Relaxed structures: Pm-3m Pd3Sn(111) on F-43m BAs(111)A

4 cells of Pd3Sn(111) on 12 of BAs(111)A, with [1-10] along [2-1-1]; the film is strained by +3.7% and +3.7% in the plane and −3.0% along its normal. The learned potential PET-MAD placed the film on the substrate, for up to three pairs of terminations. DFT then relaxed up to 6 Å on each side of the interface, with the rest of the substrate held and the rest of the film rigid, and the same atoms of each slab alone.

The interface (96 As, 96 B, 60 Pd and 20 Sn atoms), relaxed in r2SCAN+rVV10:
272
Lattice="10.1409 5.8548 0 -10.1409 5.8548 0 0 0 44.8" pbc="T T F"
B -0.001 1.955 6.558
B -3.381 7.81 6.558
B 3.38 7.81 6.558
As -3.376 3.907 7.026
As 3.384 3.907 7.026
As 0.004 9.762 7.026
As -1.651 0.999 7.307
As 1.657 1.001 7.312
As 0.003 3.866 7.314
As -5.031 6.854 7.307
As -1.723 6.856 7.312
As 1.73 6.854 7.307
As 5.038 6.856 7.312
As -3.378 9.721 7.314
As 3.383 9.721 7.314
B -3.377 2.045 7.909
B 3.383 2.045 7.909
B -4.987 4.835 7.908
B -1.767 4.836 7.909
B 1.773 4.835 7.908
B 4.994 4.836 7.909
B 0.003 7.9 7.909
B -1.607 10.69 7.908
B 1.613 10.69 7.909
B 0.006 1.957 8.311
B -3.374 7.812 8.311
B 3.386 7.812 8.311
As -3.377 1.963 10.04
As 3.384 1.963 10.04
As -5.061 4.877 10.04
As -1.695 4.878 10.041
As 1.699 4.877 10.04
As 5.066 4.878 10.041
As 0.004 7.818 10.04
As -1.681 10.732 10.04
As 1.685 10.733 10.041
As 0.002 1.953 10.25
As -3.379 7.808 10.25
As 3.382 7.808 10.25
B -6.759 5.855 10.742
B 0.001 5.855 10.742
B 6.762 5.855 10.742
B -5.045 2.942 10.787
B -1.713 2.944 10.788
B 1.716 2.942 10.787
B 5.047 2.944 10.788
B -3.379 5.826 10.788
B 3.382 5.826 10.788
B -1.664 8.797 10.787
B 1.667 8.799 10.788
B 0.002 11.681 10.788
As 0 0 12.845
As -5.07 2.927 12.845
As -1.69 2.927 12.845
As 1.69 2.927 12.845
As 5.07 2.927 12.845
As -6.761 5.855 12.845
As -3.38 5.855 12.845
As 0 5.855 12.845
As 3.38 5.855 12.845
As 6.761 5.855 12.845
As -1.69 8.782 12.845
As 1.69 8.782 12.845
B -1.69 0.976 13.535
B 1.69 0.976 13.535
B -6.761 3.903 13.535
B -3.38 3.903 13.535
B 0 3.903 13.535
B 3.38 3.903 13.535
B 6.761 3.903 13.535
B -5.07 6.831 13.535
B -1.69 6.831 13.535
B 1.69 6.831 13.535
B 5.07 6.831 13.535
B 0 9.758 13.535
As -1.69 0.976 15.605
As 1.69 0.976 15.605
As -6.761 3.903 15.605
As -3.38 3.903 15.605
As 0 3.903 15.605
As 3.38 3.903 15.605
As 6.761 3.903 15.605
As -5.07 6.831 15.605
As -1.69 6.831 15.605
As 1.69 6.831 15.605
As 5.07 6.831 15.605
As 0 9.758 15.605
B -3.38 1.952 16.295
B 0 1.952 16.295
B 3.38 1.952 16.295
B -8.451 4.879 16.295
B -5.07 4.879 16.295
B -1.69 4.879 16.295
B 1.69 4.879 16.295
B 5.07 4.879 16.295
B 8.451 4.879 16.295
B -3.38 7.806 16.295
B 0 7.806 16.295
B 3.38 7.806 16.295
As -3.38 1.952 18.365
As 0 1.952 18.365
As 3.38 1.952 18.365
As -8.451 4.879 18.365
As -5.07 4.879 18.365
As -1.69 4.879 18.365
As 1.69 4.879 18.365
As 5.07 4.879 18.365
As 8.451 4.879 18.365
As -3.38 7.806 18.365
As 0 7.806 18.365
As 3.38 7.806 18.365
B 0 0 19.055
B -5.07 2.927 19.055
B -1.69 2.927 19.055
B 1.69 2.927 19.055
B 5.07 2.927 19.055
B -6.761 5.855 19.055
B -3.38 5.855 19.055
B 0 5.855 19.055
B 3.38 5.855 19.055
B 6.761 5.855 19.055
B -1.69 8.782 19.055
B 1.69 8.782 19.055
As 0 0 21.125
As -5.07 2.927 21.125
As -1.69 2.927 21.125
As 1.69 2.927 21.125
As 5.07 2.927 21.125
As -6.761 5.855 21.125
As -3.38 5.855 21.125
As 0 5.855 21.125
As 3.38 5.855 21.125
As 6.761 5.855 21.125
As -1.69 8.782 21.125
As 1.69 8.782 21.125
B -1.69 0.976 21.815
B 1.69 0.976 21.815
B -6.761 3.903 21.815
B -3.38 3.903 21.815
B 0 3.903 21.815
B 3.38 3.903 21.815
B 6.761 3.903 21.815
B -5.07 6.831 21.815
B -1.69 6.831 21.815
B 1.69 6.831 21.815
B 5.07 6.831 21.815
B 0 9.758 21.815
As -1.687 0.977 23.882
As 1.695 0.977 23.878
As -6.755 3.906 23.895
As -3.377 3.907 23.885
As 0.002 3.886 23.897
As 3.38 3.908 23.888
As 6.758 3.905 23.901
As -5.066 6.836 23.883
As -1.685 6.829 23.89
As 1.687 6.83 23.886
As 5.071 6.839 23.882
As 0.002 9.756 23.866
B -3.382 1.957 24.543
B -8.454 4.884 24.536
B -6.753 7.808 24.546
B -1.68 10.735 24.546
B 0.006 1.921 24.609
B -5.055 4.895 24.578
B -1.684 4.873 24.581
B 1.686 4.879 24.578
B 5.06 4.9 24.579
B -3.375 7.797 24.585
B 0.002 7.812 24.553
B 3.377 7.797 24.579
As -3.365 1.985 26.613
As 3.37 1.982 26.617
As -1.628 4.843 26.645
As -8.504 4.911 26.595
As 1.623 4.862 26.639
As 0 7.813 26.637
As -1.651 10.747 26.613
As 0.013 1.941 26.725
As -5.15 4.905 26.673
As 5.159 4.915 26.675
As -3.377 7.919 26.678
As 3.376 7.912 26.67
B -1.692 2.915 27.35
B 1.705 2.94 27.331
B -5.053 2.972 27.313
B 5.046 2.984 27.316
B -6.847 5.886 27.307
B 6.855 5.904 27.298
B -1.658 8.821 27.316
B 1.659 8.843 27.289
B -0.009 5.878 27.364
Pd -3.348 5.898 28.028
Pd 3.358 5.883 28.027
Pd 0 0.977 29.26
Pd -5.006 3.868 29.293
Pd 5.068 3.885 29.31
Pd -7.46 5.627 29.335
Pd 7.435 5.564 29.329
Pd -2.345 8.539 29.329
Pd 2.284 8.503 29.292
Pd -2.313 2.739 29.385
Pd 2.297 2.706 29.379
Pd -0.028 6.75 29.366
Sn 0.003 4.106 29.517
Sn -5.214 7.071 29.54
Sn 5.223 7.061 29.547
Sn -0.006 9.944 29.523
Pd -4.238 5.534 31.514
Pd 3.381 7.041 31.516
Sn -1.647 1.132 31.581
Pd 0.752 2.548 31.637
Pd -4.096 2.643 31.648
Sn -6.722 4.048 31.595
Sn 3.374 4.099 31.585
Pd -1.712 4.224 31.62
Pd 5.84 5.445 31.618
Pd -9.213 5.517 31.595
Pd 0.992 5.512 31.62
Sn -1.696 6.983 31.598
Pd -4.111 8.443 31.602
Pd 0.786 8.377 31.618
Pd -1.716 10.015 31.623
Pd -6.828 7.096 31.653
Sn 1.688 1.149 33.834
Pd -0.847 2.612 33.834
Pd 4.223 2.612 33.834
Sn -3.382 4.076 33.834
Pd 1.688 4.076 33.834
Sn 6.758 4.076 33.834
Pd -5.918 5.54 33.834
Pd -0.847 5.54 33.834
Pd 4.223 5.54 33.834
Pd 9.294 5.54 33.834
Pd -3.382 7.004 33.834
Sn 1.688 7.004 33.834
Pd 6.758 7.004 33.834
Pd -0.847 8.467 33.834
Pd 4.223 8.467 33.834
Pd 1.688 9.931 33.834
Pd -0.013 1.15 36.049
Pd -2.532 2.61 36.042
Pd 2.531 2.621 36.044
Pd -5.083 4.077 36.049
Pd 5.057 4.077 36.049
Pd -7.603 5.538 36.042
Pd -2.539 5.549 36.044
Pd 2.538 5.538 36.042
Pd 7.602 5.549 36.044
Pd -0.013 7.005 36.049
Pd -2.532 8.465 36.042
Pd 2.531 8.476 36.044
Sn 0.004 4.074 36.065
Sn -5.066 7.001 36.065
Sn 5.075 7.001 36.065
Sn 0.004 9.929 36.065
Pd -4.229 2.605 38.224
Pd 0.847 2.62 38.23
Pd -1.675 4.077 38.222
Pd -9.299 5.533 38.224
Pd -4.223 5.548 38.23
Pd 0.842 5.533 38.224
Pd 5.917 5.548 38.23
Pd -6.745 7.004 38.222
Pd 3.396 7.004 38.222
Pd -4.228 8.46 38.224
Pd 0.847 8.475 38.23
Pd -1.675 9.932 38.222
Sn -1.7 1.147 38.277
Sn -6.771 4.075 38.277
Sn 3.37 4.075 38.277
Sn -1.7 7.002 38.277

The strained slab of Pm-3m Pd3Sn(111) alone (60 Pd and 20 Sn atoms), relaxed in r2SCAN+rVV10:
80
Lattice="10.1409 5.8548 0 -10.1409 5.8548 0 0 0 22.4" pbc="T T F"
Pd 0.022 1.155 6.814
Pd -2.511 2.613 6.81
Pd 2.56 2.622 6.81
Pd -5.048 4.082 6.814
Sn 0.017 4.082 6.794
Pd 5.093 4.082 6.814
Pd -7.581 5.54 6.81
Pd -2.51 5.549 6.81
Pd 2.56 5.54 6.81
Pd 7.631 5.549 6.81
Sn -5.053 7.009 6.794
Pd 0.022 7.01 6.814
Sn 5.088 7.009 6.794
Pd -2.511 8.468 6.81
Pd 2.56 8.477 6.81
Sn 0.017 9.937 6.794
Sn -1.66 1.154 8.964
Pd -4.195 2.615 8.993
Pd 0.876 2.622 8.993
Sn -6.73 4.081 8.964
Pd -1.664 4.082 8.992
Sn 3.411 4.081 8.964
Pd -9.265 5.542 8.993
Pd -4.194 5.549 8.993
Pd 0.876 5.542 8.993
Pd 5.946 5.549 8.993
Pd -6.735 7.009 8.992
Sn -1.66 7.008 8.964
Pd 3.406 7.009 8.992
Pd -4.195 8.469 8.993
Pd 0.876 8.477 8.993
Pd -1.664 9.936 8.992
Sn 1.718 1.154 11.199
Pd -0.817 2.618 11.199
Pd 4.253 2.618 11.199
Sn -3.352 4.081 11.199
Pd 1.718 4.081 11.199
Sn 6.788 4.081 11.199
Pd -5.888 5.545 11.199
Pd -0.817 5.545 11.199
Pd 4.253 5.545 11.199
Pd 9.324 5.545 11.199
Pd -3.352 7.009 11.199
Sn 1.718 7.009 11.199
Pd 6.788 7.009 11.199
Pd -0.817 8.473 11.199
Pd 4.253 8.473 11.199
Pd 1.718 9.936 11.199
Pd 0.017 1.155 13.413
Pd -2.502 2.616 13.406
Pd 2.561 2.626 13.408
Pd -5.054 4.083 13.413
Sn 0.034 4.079 13.43
Pd 5.087 4.083 13.413
Pd -7.573 5.543 13.406
Pd 2.568 5.543 13.406
Pd -2.509 5.554 13.408
Pd 7.632 5.554 13.408
Sn -5.036 7.006 13.43
Pd 0.017 7.01 13.413
Sn 5.105 7.006 13.43
Pd -2.502 8.47 13.406
Pd 2.561 8.481 13.408
Sn 0.034 9.934 13.43
Sn -1.67 1.153 15.642
Pd -4.199 2.611 15.589
Pd 0.877 2.626 15.595
Sn -6.741 4.08 15.642
Pd -1.645 4.082 15.586
Sn 3.4 4.08 15.642
Pd -9.269 5.538 15.589
Pd 0.872 5.538 15.589
Pd -4.194 5.553 15.595
Pd 5.947 5.553 15.595
Pd -6.715 7.009 15.586
Sn -1.67 7.007 15.642
Pd 3.425 7.009 15.586
Pd -4.199 8.466 15.589
Pd 0.877 8.48 15.595
Pd -1.645 9.937 15.586

The interface (96 As, 96 B, 60 Pd and 20 Sn atoms), relaxed in r2SCAN+rVV10:
272
Lattice="10.1409 5.8548 0 -10.1409 5.8548 0 0 0 46.08" pbc="T T F"
As -1.716 1.001 7.046
As -3.377 3.866 7.046
As 3.383 3.866 7.046
As -8.412 6.844 7.046
As -1.651 6.844 7.046
As 5.11 6.844 7.046
As -5.096 6.856 7.046
As 1.665 6.856 7.046
As 0.003 9.721 7.046
B -3.379 1.95 8.036
B -6.759 7.805 8.036
B 0.002 7.805 8.036
B 0.006 1.071 8.217
B -9.21 5.318 8.22
B -4.308 5.317 8.217
B -2.45 5.318 8.22
B 2.452 5.317 8.217
B 4.311 5.318 8.22
B -3.374 6.926 8.217
B 3.386 6.926 8.217
B -0.928 11.172 8.217
As 0.001 1.909 10.106
As 3.379 1.951 10.079
As -8.487 4.903 10.106
As -5.032 4.901 10.106
As -1.727 4.903 10.106
As 1.728 4.901 10.106
As 5.034 4.903 10.106
As 8.489 4.901 10.106
As -3.379 7.764 10.106
As -0.001 7.806 10.079
As 3.381 7.764 10.106
As 6.76 7.806 10.079
B -1.696 2.924 10.764
B 1.695 2.923 10.764
B 5.065 2.924 10.764
B -6.761 5.858 10.763
B 0 5.858 10.763
B 6.76 5.858 10.763
B -1.685 8.778 10.764
B 1.685 8.778 10.764
B 5.075 8.778 10.764
B 0 0 10.918
B -3.38 5.855 10.918
B 3.38 5.855 10.918
As 0 0 12.879
As -5.07 2.927 12.879
As -1.69 2.927 12.879
As 1.69 2.927 12.879
As 5.07 2.927 12.879
As -6.761 5.855 12.879
As -3.38 5.855 12.879
As 0 5.855 12.879
As 3.38 5.855 12.879
As 6.761 5.855 12.879
As -1.69 8.782 12.879
As 1.69 8.782 12.879
B -1.69 0.976 13.569
B 1.69 0.976 13.569
B -6.761 3.903 13.569
B -3.38 3.903 13.569
B 0 3.903 13.569
B 3.38 3.903 13.569
B 6.761 3.903 13.569
B -5.07 6.831 13.569
B -1.69 6.831 13.569
B 1.69 6.831 13.569
B 5.07 6.831 13.569
B 0 9.758 13.569
As -1.69 0.976 15.639
As 1.69 0.976 15.639
As -6.761 3.903 15.639
As -3.38 3.903 15.639
As 0 3.903 15.639
As 3.38 3.903 15.639
As 6.761 3.903 15.639
As -5.07 6.831 15.639
As -1.69 6.831 15.639
As 1.69 6.831 15.639
As 5.07 6.831 15.639
As 0 9.758 15.639
B -3.38 1.952 16.329
B 0 1.952 16.329
B 3.38 1.952 16.329
B -8.451 4.879 16.329
B -5.07 4.879 16.329
B -1.69 4.879 16.329
B 1.69 4.879 16.329
B 5.07 4.879 16.329
B 8.451 4.879 16.329
B -3.38 7.806 16.329
B 0 7.806 16.329
B 3.38 7.806 16.329
As -3.38 1.952 18.399
As 0 1.952 18.399
As 3.38 1.952 18.399
As -8.451 4.879 18.399
As -5.07 4.879 18.399
As -1.69 4.879 18.399
As 1.69 4.879 18.399
As 5.07 4.879 18.399
As 8.451 4.879 18.399
As -3.38 7.806 18.399
As 0 7.806 18.399
As 3.38 7.806 18.399
B 0 0 19.089
B -5.07 2.927 19.089
B -1.69 2.927 19.089
B 1.69 2.927 19.089
B 5.07 2.927 19.089
B -6.761 5.855 19.089
B -3.38 5.855 19.089
B 0 5.855 19.089
B 3.38 5.855 19.089
B 6.761 5.855 19.089
B -1.69 8.782 19.089
B 1.69 8.782 19.089
As 0 0 21.159
As -5.07 2.927 21.159
As -1.69 2.927 21.159
As 1.69 2.927 21.159
As 5.07 2.927 21.159
As -6.761 5.855 21.159
As -3.38 5.855 21.159
As 0 5.855 21.159
As 3.38 5.855 21.159
As 6.761 5.855 21.159
As -1.69 8.782 21.159
As 1.69 8.782 21.159
B -1.69 0.976 21.849
B 1.69 0.976 21.849
B -6.761 3.903 21.849
B -3.38 3.903 21.849
B 0 3.903 21.849
B 3.38 3.903 21.849
B 6.761 3.903 21.849
B -5.07 6.831 21.849
B -1.69 6.831 21.849
B 1.69 6.831 21.849
B 5.07 6.831 21.849
B 0 9.758 21.849
As -1.686 0.98 23.928
As -3.377 3.899 23.908
As 0.008 3.928 23.929
As 3.374 3.901 23.937
As -8.45 6.83 23.925
As -5.081 6.84 23.914
As -1.692 6.831 23.93
As 1.693 6.824 23.924
As 5.074 6.83 23.933
As -3.386 9.754 23.902
As -0.003 9.75 23.929
As 3.349 9.767 23.889
B -5.092 4.867 24.499
B -3.373 1.958 24.628
B 0.02 1.976 24.562
B 3.367 1.951 24.624
B -1.698 4.884 24.613
B 5.076 4.858 24.605
B -3.384 7.816 24.595
B 0.008 7.795 24.604
B 3.369 7.828 24.555
B -1.702 10.718 24.578
B 1.666 10.736 24.635
B 1.704 4.889 24.663
As -5.131 4.846 26.524
As 0.034 2.006 26.63
As 3.369 7.864 26.606
As -1.719 10.7 26.647
As 3.362 1.942 26.741
As -3.368 1.956 26.737
As 5.098 4.833 26.688
As -1.717 4.881 26.715
As -3.399 7.805 26.684
As 0.033 7.769 26.737
As 1.716 4.906 26.809
As 1.632 10.737 26.779
B -3.479 5.828 27.208
B -5.089 2.945 27.326
B -1.646 2.941 27.347
B -6.772 5.82 27.326
B 3.482 5.944 27.283
B 10.045 5.909 27.29
B -1.674 8.741 27.329
B 6.772 5.842 27.366
B -5.09 8.725 27.436
B 1.72 2.958 27.494
B -0.03 5.827 27.471
B 1.688 8.783 27.463
As -4.245 5.808 29.093
As 4.292 6.499 29.124
As -0.876 0.55 29.161
Pd -0.886 8.183 29.245
Pd -0.634 2.967 29.297
Pd -6.586 5.362 29.404
Pd 6.868 6.006 29.527
Pd -5.452 8.033 29.5
Pd 4.766 8.843 29.464
Pd 2.081 3.518 29.626
Pd -0.371 5.557 29.567
Pd 1.889 9.031 29.592
Sn -3.116 9.255 30.11
Sn 1.702 1.028 30.226
Sn -2.93 3.583 30.271
Sn 1.895 6.459 30.3
Pd 4.659 4.659 30.525
Pd -2.681 6.561 30.62
Pd -0.475 10.419 30.572
Pd -7.15 4.965 32.222
Pd -2.091 1.983 32.313
Pd 3.021 2.036 32.313
Sn 0.444 3.426 32.348
Pd 7.75 5.1 32.349
Pd 3.062 7.852 32.328
Pd -1.718 8.282 32.282
Pd -4.66 3.426 32.367
Pd 2.765 4.876 32.352
Sn -4.7 6.263 32.426
Pd 0.3 6.388 32.401
Sn 5.469 6.462 32.428
Pd -4.565 8.997 32.448
Pd 0.398 0.549 32.453
Pd -1.982 4.785 32.46
Sn 0.772 9.24 32.486
Pd 1.305 1.961 34.637
Pd -1.23 3.424 34.637
Sn 3.841 3.424 34.637
Pd -3.765 4.888 34.637
Pd 1.305 4.888 34.637
Pd 6.376 4.888 34.637
Pd -6.3 6.352 34.637
Sn -1.23 6.352 34.637
Pd 3.841 6.352 34.637
Sn 8.911 6.352 34.637
Pd -3.765 7.816 34.637
Pd 1.305 7.816 34.637
Pd 6.376 7.816 34.637
Pd -1.23 9.279 34.637
Sn 3.841 9.279 34.637
Pd 1.305 10.743 34.637
Pd -0.387 1.969 36.846
Pd -5.457 4.897 36.846
Pd -0.38 4.886 36.844
Pd 4.684 4.897 36.846
Pd -5.45 7.813 36.844
Pd -0.387 7.824 36.846
Pd 4.691 7.813 36.844
Pd -0.38 10.741 36.844
Sn -2.914 3.422 36.868
Pd 2.139 3.425 36.852
Sn -7.984 6.349 36.868
Sn 2.157 6.349 36.868
Pd -2.931 6.353 36.852
Pd 7.21 6.353 36.852
Sn -2.914 9.277 36.868
Pd 2.139 9.28 36.852
Pd 0.478 0.497 39.024
Pd -2.071 1.968 39.033
Pd 2.994 1.954 39.027
Pd -4.593 3.425 39.024
Pd 5.548 3.425 39.024
Pd -7.141 4.896 39.033
Pd -2.076 4.881 39.027
Pd 2.999 4.896 39.033
Pd 8.065 4.881 39.027
Pd 0.478 6.352 39.024
Pd -2.071 7.823 39.033
Pd 2.994 7.808 39.027
Sn 0.452 3.423 39.08
Sn -4.618 6.35 39.08
Sn 5.523 6.35 39.08
Sn 0.452 9.278 39.08
